Relaxed surfaces of SrCaCuSi (R3m)

Miller indices refer to the conventional cell with roughly a = 4.2 Å, c = 22.8 Å. A slab's termination, or an adsorbate's site, needn't be the most stable one. Unless it was free, the lattice is the bulk crystal's, which may come from another functional.

A (0001) slab (2 Ca, 2 Cu, 2 Si and 2 Sr atoms, net moment 0.3 μB), relaxed in r2SCAN+rVV10 with the first 2 atoms held:
8
Lattice="4.1586 0 0 -2.0793 3.6014 0 0 0 27.1195" pbc="T T F"
Ca 0 0 11.691
Sr 0 2.401 15.429
Sr 0 0 7.793
Si 0 2.401 9.804
Cu 2.079 1.2 9.853
Cu 0 0 17.58
Si 2.079 1.2 17.608
Ca 0 2.401 19.317
